Relaxed structures from a DFT study of the aqueous equilibrium [Co(H2O)6]²⁺ + C2H3N ⇌ [Co(C2H3N)(H2O)5]²⁺ + H2O; ligand, in any protonation state: acetonitrile

They can include metastable forms and fragments. Learned potentials proposed many of the starting structures.

A dissolved species (2 C, 3 H and 1 N atoms, singlet), relaxed in B3LYP-D4 in a continuum of water:
6
pbc="F F F"
C 0.355 -0.067 -0.336
C -0.692 0.13 0.655
N -1.528 0.286 1.445
H 0.184 -1.011 -0.874
H 0.347 0.767 -1.054
H 1.335 -0.106 0.163

A dissolved species with 12 outer waters (2 C, 27 H, 1 N and 12 O atoms, singlet), relaxed in B3LYP-D4 in a continuum of water:
42
pbc="F F F"
C 5.064 3.081 -4.46
C 3.989 2.729 -3.549
N 3.131 2.448 -2.822
H 5.159 2.305 -5.235
H 4.842 4.047 -4.937
H 6.009 3.158 -3.903
O -1.265 0.604 -1.918
H -1.08 -0.097 -2.56
H -0.379 0.975 -1.675
O -3.207 -2.794 -0.397
H -2.917 -1.889 -0.108
H -3.649 -2.665 -1.25
O -2.123 -0.432 0.474
H -1.821 -0.068 -0.395
H -1.341 -0.933 0.817
O -0.096 -1.59 4.046
H -0.063 -1.873 3.1
H 0.58 -2.121 4.493
O -1.598 1.874 2.02
H -1.25 2.521 1.361
H -1.853 1.087 1.487
O 1.055 1.695 -1.019
H 1.783 1.944 -1.629
H 1.448 1.11 -0.325
O 1.916 0.043 0.982
H 2.869 -0.07 1.12
H 1.56 0.431 1.831
O -0.447 3.625 0.199
H 0.129 2.982 -0.285
H -1.072 3.951 -0.466
O -0.71 -3.996 -0.341
H -0.308 -3.988 -1.223
H -1.618 -3.63 -0.468
O 0.72 0.972 3.217
H 0.46 0.115 3.627
H -0.121 1.323 2.83
O 0.007 -1.94 1.341
H -0.085 -2.701 0.72
H 0.79 -1.413 1.07
O -4.817 -3.987 1.531
H -5.422 -3.302 1.852
H -4.271 -3.535 0.847

A dissolved species with 12 outer waters (2 C, 27 H, 1 N and 12 O atoms, singlet), relaxed in B3LYP-D4 in a continuum of water:
42
pbc="F F F"
C 1.696 2.823 -2.398
C 2.057 1.457 -2.058
N 2.339 0.367 -1.787
H 1.623 2.925 -3.491
H 0.726 3.067 -1.942
H 2.463 3.514 -2.018
O -0.997 -2.121 -0.517
H -1.141 -1.951 0.443
H -1.047 -1.222 -0.931
O 1.783 -2.027 -0.332
H 2.022 -1.268 -0.907
H 0.815 -2.16 -0.476
O 2.733 1.606 2.798
H 2.215 0.81 2.533
H 3.662 1.353 2.687
O -3.721 -2.529 -0.923
H -2.737 -2.518 -0.846
H -3.903 -2.905 -1.798
O 1.74 3.567 1.148
H 2.341 3.718 0.403
H 2.205 2.913 1.727
O -0.137 1.593 0.643
H 0.446 2.384 0.724
H 0.377 0.867 1.067
O 1.194 -0.519 1.937
H 1.505 -1.078 1.187
H 0.327 -0.906 2.194
O -1.396 -1.453 2.168
H -1.854 -2.01 2.814
H -1.945 -0.63 2.064
O 3.28 -4.288 -0.84
H 3.058 -4.579 -1.737
H 2.73 -3.481 -0.696
O -3.911 0.2 -0.76
H -3.976 -0.783 -0.855
H -4.74 0.564 -1.104
O -2.643 0.897 1.632
H -1.804 1.295 1.304
H -3.158 0.699 0.819
O -1.232 0.41 -1.595
H -2.192 0.482 -1.413
H -0.802 0.918 -0.868

A dissolved species with 12 outer waters (2 C, 27 H, 1 N and 12 O atoms, singlet), relaxed in B3LYP-D4 in a continuum of water:
42
pbc="F F F"
C 5.174 -3.677 -3.111
C 4.071 -2.945 -2.512
N 3.192 -2.361 -2.035
H 5.445 -4.527 -2.467
H 4.873 -4.052 -4.101
H 6.042 -3.011 -3.222
O -0.788 0.001 -2.711
H -1.277 -0.725 -3.127
H -1.42 0.394 -2.053
O -2.159 4.659 0.049
H -1.556 3.942 0.362
H -1.597 5.262 -0.46
O 0.842 -2.57 3.071
H 0.326 -2.584 2.221
H 1.664 -3.044 2.875
O -4.008 3.198 -1.375
H -3.983 3.446 -2.312
H -3.37 3.81 -0.93
O -1.531 1.014 3.112
H -1.992 0.339 2.568
H -0.619 0.655 3.252
O 1.017 -0.921 -0.879
H 1.753 -1.412 -1.304
H 0.419 -0.62 -1.608
O -0.729 2.488 0.93
H 0.182 2.133 0.804
H -1.047 2.061 1.765
O -2.727 -0.738 1.251
H -3.626 -1.091 1.328
H -2.741 -0.116 0.48
O -0.587 -2.468 0.766
H -1.37 -1.895 0.936
H -0.015 -1.941 0.16
O -2.355 1.064 -0.76
H -1.726 1.591 -0.204
H -3.027 1.727 -1.049
O 1.094 0.174 3.311
H 1.385 0.49 2.427
H 1.075 -0.81 3.239
O 1.67 1.142 0.734
H 2.527 1.52 0.485
H 1.503 0.396 0.098

A dissolved species (2 C, 1 Co, 13 H, 1 N and 5 O atoms, charge +2, quartet), relaxed in B3LYP-D4 in a continuum of water:
22
pbc="F F F"
Co 0.39 -0.44 -0.409
C -2.483 1.765 2.553
C -1.587 1.093 1.634
N -0.872 0.558 0.901
H -1.894 2.343 3.28
H -3.143 2.442 1.99
H -3.09 1.015 3.083
O -0.137 0.962 -1.928
O 0.934 -1.892 1.026
O 1.692 -1.462 -1.759
O 1.998 0.781 0.282
O -1.139 -1.718 -1.111
H 0.038 1.895 -1.724
H 0.266 0.805 -2.797
H 1.42 -1.56 1.798
H 1.455 -2.639 0.69
H 1.545 -1.286 -2.703
H 2.642 -1.322 -1.615
H 2.858 0.609 -0.137
H 1.862 1.74 0.209
H -0.86 -2.409 -1.734
H -1.898 -1.279 -1.53

A dissolved species (2 C, 1 Co, 13 H, 1 N and 5 O atoms, charge +2, quartet), relaxed in B3LYP-D4 in a continuum of water:
22
pbc="F F F"
Co -0.145 -0.289 0.707
C 0.937 1.579 -3.447
C 0.599 1 -2.163
N 0.328 0.537 -1.14
H 1.903 1.176 -3.787
H 1.008 2.672 -3.348
H 0.155 1.325 -4.178
O 1.891 -0.594 1.191
O -0.175 1.558 1.747
O -2.223 -0.039 0.325
O -0.175 -2.207 -0.224
O -0.604 -1.14 2.609
H 2.068 -0.9 2.095
H 2.373 -1.204 0.608
H 0.446 1.639 2.489
H -0.05 2.36 1.213
H -2.668 0.612 0.893
H -2.481 0.187 -0.583
H -0.772 -2.302 -0.984
H -0.378 -2.955 0.362
H -1.477 -0.906 2.963
H -0.561 -2.109 2.654

A dissolved species (2 C, 1 Co, 13 H, 1 N and 5 O atoms, charge +2, quartet), relaxed in B3LYP-D4 in a continuum of water:
22
pbc="F F F"
Co 0.43 -0.043 0.647
C -1.824 0.314 -3.441
C -1.139 0.196 -2.17
N -0.591 0.1 -1.158
H -1.903 1.378 -3.714
H -1.256 -0.224 -4.214
H -2.832 -0.119 -3.354
O 1.001 -2.022 0.108
O 1.471 -0.164 2.505
O -0.058 1.94 1.195
O 2.304 0.581 -0.126
O -1.308 -0.784 1.624
H 2.379 0.627 -1.093
H -1.004 2.158 1.237
H -2.03 -1.109 1.061
H 0.966 -0.559 3.235
H 1.574 -2.47 0.752
H 0.319 2.24 2.038
H 2.635 1.433 0.202
H 2.312 -0.649 2.48
H -1.725 -0.178 2.258
H 0.277 -2.645 -0.072

A dissolved species (2 C, 1 Co, 13 H, 1 N and 5 O atoms, charge +2, quartet), relaxed in B3LYP-D4 in a continuum of water:
22
pbc="F F F"
Co 0.556 0.193 -0.619
C -2.826 -0.507 2.545
C -1.785 -0.293 1.561
N -0.955 -0.121 0.776
H -2.413 -1.07 3.395
H -3.202 0.466 2.895
H -3.649 -1.079 2.089
O 0.334 2.296 -0.394
O 0.856 -1.872 -1.017
O 2.097 0.246 0.843
O 2.069 0.57 -2.061
O -0.882 0.227 -2.184
H -0.438 2.602 0.11
H 1.097 2.755 -0.006
H 1.733 -2.227 -0.798
H 0.218 -2.489 -0.621
H 2.787 -0.432 0.762
H 1.817 0.225 1.773
H 2.897 0.934 -1.709
H 2.331 -0.191 -2.604
H -1.815 0.278 -1.921
H -0.829 -0.511 -2.814

A dissolved species with 12 outer waters (2 C, 1 Co, 37 H, 1 N and 17 O atoms, charge +2, quartet), relaxed in B3LYP-D4 in a continuum of water:
58
pbc="F F F"
Co 0.462 0.474 -0.593
C -1.869 0.66 -4.672
C -1.126 0.604 -3.429
N -0.538 0.557 -2.435
H -1.169 0.617 -5.52
H -2.559 -0.196 -4.719
H -2.442 1.598 -4.714
O 0.515 -1.62 -0.865
O 1.391 0.495 1.349
O 0.319 2.597 -0.515
O 2.471 0.495 -1.34
O -1.471 0.256 0.369
H 2.552 0.204 -2.261
H -0.622 2.859 -0.34
H -1.885 -0.562 -0.012
H 0.755 0.167 2.039
H 1.009 -2.178 -0.219
H 0.878 2.986 0.197
H 2.935 1.385 -1.283
H 2.19 -0.078 1.374
H -1.322 0.051 1.327
H -0.417 -1.954 -0.87
O 1.539 3.81 -2.701
H 1.318 4.753 -2.729
H 0.969 3.433 -1.993
O -2.142 -2.119 -0.699
H -2.335 -2.822 -0.031
H -2.7 -2.285 -1.494
O 2.239 3.095 1.354
H 2.235 3.61 2.174
H 2.02 2.165 1.599
O -2.37 -3.975 1.288
H -1.597 -3.7 1.839
H -3.141 -3.864 1.864
O 1.95 -3.083 0.962
H 2.319 -3.923 0.652
H 2.696 -2.436 0.964
O -2.344 2.811 -0.13
H -2.669 3.258 0.666
H -2.254 1.862 0.122
O 3.623 -0.969 0.726
H 4.542 -0.766 0.956
H 3.438 -0.524 -0.131
O 3.612 2.878 -1.092
H 3.27 3.087 -0.196
H 3.008 3.361 -1.701
O -1.336 0.515 5.351
H -2.19 0.975 5.358
H -0.709 1.161 5.713
O -0.16 -3.098 2.696
H 0.058 -3.589 3.504
H 0.653 -3.134 2.133
O -0.622 -0.401 2.856
H -0.879 -0.073 3.749
H -0.506 -1.38 2.919
O -3.592 -2.419 -3.02
H -4.556 -2.368 -2.919
H -3.441 -3.262 -3.475
